Relaxed structures: R-3m YOF(0001) on P-3m1 BaMg2Sb2(0001)

7 cells of YOF(0001) on 4 of BaMg2Sb2(0001), with [5-4-10] along [11-20]; the film is strained by −4.6% and −4.6% in the plane and +5.0% along its normal. The learned potential PET-MAD placed the film on the substrate, for up to three pairs of terminations. DFT then relaxed up to 6 Å on each side of the interface, with the rest of the substrate held and the rest of the film rigid, and the same atoms of each slab alone.

The interface (12 Ba, 42 F, 24 Mg, 42 O, 24 Sb and 42 Y atoms), relaxed in r2SCAN+rVV10:
186
Lattice="9.5518 0 0 -4.7759 8.2721 0 0 0 56" pbc="T T F"
Mg 2.383 1.381 6.548
Mg 7.159 1.381 6.548
Mg -0.004 5.517 6.548
Mg 4.771 5.517 6.548
Sb -0.002 2.758 7.081
Sb 4.774 2.758 7.081
Sb -2.39 6.894 7.081
Sb 2.386 6.894 7.081
Ba 0.001 0.003 9.386
Ba 4.777 0.003 9.386
Ba -2.387 4.139 9.386
Ba 2.389 4.139 9.386
Sb 2.388 1.379 11.569
Sb 7.164 1.379 11.569
Sb 0 5.515 11.569
Sb 4.776 5.515 11.569
Mg 0 2.757 12.446
Mg 4.776 2.757 12.446
Mg -2.388 6.893 12.446
Mg 2.388 6.893 12.446
Mg 2.388 1.379 14.464
Mg 7.164 1.379 14.464
Mg 0 5.515 14.464
Mg 4.776 5.515 14.464
Sb 0 2.757 15.342
Sb 4.776 2.757 15.342
Sb -2.388 6.893 15.342
Sb 2.388 6.893 15.342
Ba 0 0 17.53
Ba 4.776 0 17.53
Ba -2.388 4.136 17.53
Ba 2.388 4.136 17.53
Sb 2.388 1.379 19.717
Sb 7.164 1.379 19.717
Sb 0 5.515 19.717
Sb 4.776 5.515 19.717
Mg 0 2.757 20.595
Mg 4.776 2.757 20.595
Mg -2.388 6.893 20.595
Mg 2.388 6.893 20.595
Mg 2.388 1.379 22.613
Mg 7.164 1.379 22.613
Mg 0 5.515 22.613
Mg 4.776 5.515 22.613
Sb 0 2.757 23.491
Sb 4.776 2.757 23.491
Sb -2.388 6.893 23.491
Sb 2.388 6.893 23.491
Ba 4.774 0 25.687
Ba 2.427 4.136 25.682
Ba -2.41 4.173 25.681
Ba 4.754 8.237 25.682
Sb 2.352 1.292 27.953
Sb 7.095 1.457 27.956
Sb 0.087 5.533 27.956
Sb 4.769 5.518 27.95
Mg -0.004 2.759 28.311
Mg 4.65 2.74 28.671
Mg -2.315 6.803 28.67
Mg 2.423 7.012 28.669
F 4.296 2.332 30.681
F -1.785 6.715 30.683
F 2.233 7.521 30.679
F 0.588 0.793 31.01
F 7.527 3.235 31.011
F 1.397 4.274 31.011
F 4.762 5.525 31.149
Y 2.668 0.403 31.974
Y 6.151 1.629 31.975
Y 0.693 6.271 31.972
Y -0.013 2.768 32.108
Y 3.399 3.978 32.127
Y -2.767 5.118 32.127
Y 4.104 7.48 32.127
O 4.764 0.01 32.434
O 8.128 1.173 32.7
O 2.073 2.343 32.7
O -0.689 4.786 32.7
O 5.452 3.511 32.767
O 2.673 5.934 32.767
O -3.39 7.13 32.766
O 2.758 0.402 34.389
O 6.105 1.551 34.39
O -0.013 2.767 34.382
O 3.393 3.955 34.43
O -2.745 5.124 34.43
O 0.649 6.35 34.39
O 4.087 7.496 34.43
Y 4.763 0.01 35.045
Y 8.155 1.19 35.03
Y 2.044 2.358 35.03
Y -0.688 4.755 35.03
Y 5.444 3.536 35.056
Y 2.699 5.929 35.055
Y -3.408 7.11 35.055
F 0.675 0.809 36.151
F 4.077 1.978 36.174
F 7.498 3.151 36.151
F 1.338 4.343 36.151
F 4.762 5.525 36.166
F -1.375 6.705 36.174
F 2.034 7.892 36.174
F 4.763 0.011 37.554
F 8.174 1.192 37.554
F 2.033 2.374 37.554
F 5.445 3.556 37.554
F -0.696 4.737 37.554
F 2.716 5.919 37.554
F -3.425 7.101 37.554
Y 0.668 0.798 38.674
Y 4.079 1.98 38.674
Y 7.491 3.162 38.674
Y 1.35 4.344 38.674
Y 4.762 5.525 38.674
Y -1.379 6.707 38.674
Y 2.033 7.889 38.674
O 2.714 0.405 39.301
O 6.125 1.586 39.301
O -0.015 2.768 39.301
O 3.396 3.95 39.301
O -2.744 5.131 39.301
O 0.667 6.313 39.301
O 4.079 7.495 39.301
O 0.668 0.799 41.027
O 4.08 1.98 41.027
O 7.491 3.162 41.027
O 1.351 4.344 41.027
O 4.762 5.526 41.027
O -1.378 6.707 41.027
O 2.033 7.889 41.027
Y 2.715 0.405 41.654
Y 6.127 1.586 41.654
Y -0.014 2.768 41.654
Y 3.397 3.95 41.654
Y -2.743 5.132 41.654
Y 0.668 6.313 41.654
Y 4.08 7.495 41.654
F 4.762 0.01 42.774
F 8.174 1.192 42.774
F 2.033 2.374 42.774
F 5.444 3.556 42.774
F -0.696 4.737 42.774
F 2.715 5.919 42.774
F -3.425 7.101 42.774
F 2.716 0.404 44.146
F 6.127 1.586 44.146
F -0.013 2.768 44.146
F 3.398 3.95 44.146
F -2.743 5.131 44.146
F 0.669 6.313 44.146
F 4.08 7.495 44.146
Y 4.758 0.011 45.278
Y 8.17 1.193 45.278
Y 2.029 2.375 45.278
Y 5.441 3.556 45.278
Y -0.7 4.738 45.278
Y 2.711 5.92 45.278
Y -3.429 7.102 45.278
O 0.666 0.799 45.908
O 4.078 1.98 45.908
O 7.489 3.162 45.908
O 1.349 4.344 45.908
O 4.76 5.526 45.908
O -1.38 6.707 45.908
O 2.031 7.889 45.908
O 4.762 0.01 47.609
O 8.174 1.192 47.609
O 2.033 2.373 47.609
O 5.444 3.555 47.609
O -0.696 4.737 47.609
O 2.715 5.919 47.609
O -3.425 7.1 47.609
Y 0.667 0.797 48.249
Y 4.078 1.978 48.249
Y 7.49 3.16 48.249
Y 1.349 4.342 48.249
Y 4.761 5.523 48.249
Y -1.38 6.705 48.249
Y 2.032 7.887 48.249
F 2.716 0.408 49.407
F 6.128 1.589 49.407
F -0.013 2.771 49.407
F 3.399 3.953 49.407
F -2.742 5.135 49.407
F 0.67 6.316 49.407
F 4.081 7.498 49.407

The strained slab of R-3m YOF(0001) alone (42 F, 42 O and 42 Y atoms), relaxed in r2SCAN+rVV10:
126
Lattice="9.5518 0 0 -4.7759 8.2721 0 0 0 32" pbc="T T F"
F 0.67 0.803 6.763
F 4.082 1.985 6.764
F 7.493 3.166 6.763
F 1.352 4.348 6.764
F 4.764 5.53 6.764
F -1.377 6.711 6.764
F 2.035 7.894 6.764
Y 2.717 0.409 7.92
Y 6.128 1.591 7.92
Y -0.012 2.772 7.92
Y 3.399 3.954 7.92
Y -2.741 5.136 7.92
Y 0.67 6.317 7.92
Y 4.081 7.499 7.92
O 4.764 0.015 8.558
O 8.175 1.197 8.558
O 2.034 2.378 8.558
O 5.446 3.56 8.558
O -0.694 4.742 8.558
O 2.717 5.924 8.558
O -3.423 7.105 8.558
O 2.716 0.409 10.25
O 6.128 1.59 10.25
O -0.013 2.772 10.25
O 3.399 3.954 10.249
O -2.742 5.136 10.25
O 0.669 6.317 10.25
O 4.081 7.499 10.25
Y 4.763 0.015 10.885
Y 8.174 1.197 10.885
Y 2.034 2.379 10.885
Y 5.445 3.56 10.885
Y -0.695 4.742 10.885
Y 2.716 5.924 10.885
Y -3.424 7.106 10.885
F 0.669 0.803 12.006
F 4.081 1.984 12.006
F 7.492 3.166 12.006
F 1.352 4.348 12.006
F 4.763 5.53 12.006
F -1.377 6.711 12.006
F 2.034 7.893 12.006
F 4.761 0.014 13.404
F 8.173 1.196 13.404
F 2.032 2.377 13.404
F 5.444 3.559 13.404
F -0.697 4.741 13.404
F 2.715 5.923 13.404
F -3.426 7.104 13.404
Y 0.667 0.802 14.524
Y 4.078 1.984 14.524
Y 7.49 3.165 14.524
Y 1.349 4.347 14.524
Y 4.761 5.529 14.524
Y -1.38 6.71 14.524
Y 2.031 7.892 14.524
O 2.713 0.408 15.151
O 6.124 1.59 15.151
O -0.016 2.771 15.151
O 3.395 3.953 15.151
O -2.745 5.135 15.151
O 0.666 6.316 15.151
O 4.077 7.498 15.151
O 0.667 0.802 16.877
O 4.079 1.984 16.877
O 7.49 3.165 16.877
O 1.35 4.347 16.877
O 4.761 5.529 16.877
O -1.379 6.711 16.877
O 2.032 7.892 16.877
Y 2.714 0.408 17.504
Y 6.125 1.59 17.504
Y -0.015 2.772 17.504
Y 3.396 3.953 17.504
Y -2.744 5.135 17.504
Y 0.667 6.317 17.504
Y 4.079 7.498 17.504
F 4.761 0.014 18.624
F 8.172 1.196 18.624
F 2.032 2.377 18.624
F 5.443 3.559 18.624
F -0.697 4.741 18.624
F 2.714 5.923 18.624
F -3.426 7.104 18.624
F 2.715 0.408 19.996
F 6.126 1.589 19.996
F -0.014 2.771 19.996
F 3.397 3.953 19.996
F -2.744 5.135 19.996
F 0.668 6.316 19.996
F 4.079 7.498 19.996
Y 4.757 0.015 21.128
Y 8.168 1.196 21.128
Y 2.028 2.378 21.128
Y 5.439 3.56 21.128
Y -0.701 4.742 21.128
Y 2.71 5.923 21.128
Y -3.43 7.105 21.128
O 0.665 0.802 21.758
O 4.077 1.984 21.758
O 7.488 3.165 21.758
O 1.348 4.347 21.758
O 4.759 5.529 21.758
O -1.381 6.711 21.758
O 2.03 7.892 21.758
O 4.761 0.013 23.459
O 8.172 1.195 23.459
O 2.032 2.377 23.459
O 5.443 3.559 23.459
O -0.697 4.74 23.459
O 2.714 5.922 23.459
O -3.426 7.104 23.459
Y 0.666 0.8 24.099
Y 4.077 1.982 24.099
Y 7.489 3.163 24.099
Y 1.348 4.345 24.099
Y 4.76 5.527 24.099
Y -1.381 6.709 24.099
Y 2.03 7.89 24.099
F 2.715 0.411 25.258
F 6.127 1.593 25.258
F -0.014 2.775 25.258
F 3.398 3.956 25.258
F -2.743 5.138 25.258
F 0.669 6.32 25.258
F 4.08 7.501 25.258
